Relaxed crystal structures

Mn24Fe5 (Fmm2), relaxed in r2SCAN:
{"group": "Fmm2", "cell": {"a": 13.152, "b": 13.225, "c": 9.117}, "sites": [["Mn", "8c", 0, 0.0913, 0], ["Mn", "8c", 0, 0.1471, 0.2648], ["Mn", "8d", 0.0935, 0, 0.4576], ["Mn", "8d", 0.1446, 0, 0.1944], ["Mn", "16e", 0.098, 0.1847, 0.8212], ["Mn", "16e", 0.1586, 0.2009, 0.0893], ["Mn", "16e", 0.1878, 0.0975, 0.6404], ["Mn", "16e", 0.1995, 0.1604, 0.3742], ["Fe", "4a", 0, 0, 0.7216], ["Fe", "8c", 0, 0.1654, 0.5544], ["Fe", "8d", 0.1739, 0, 0.9133]]}
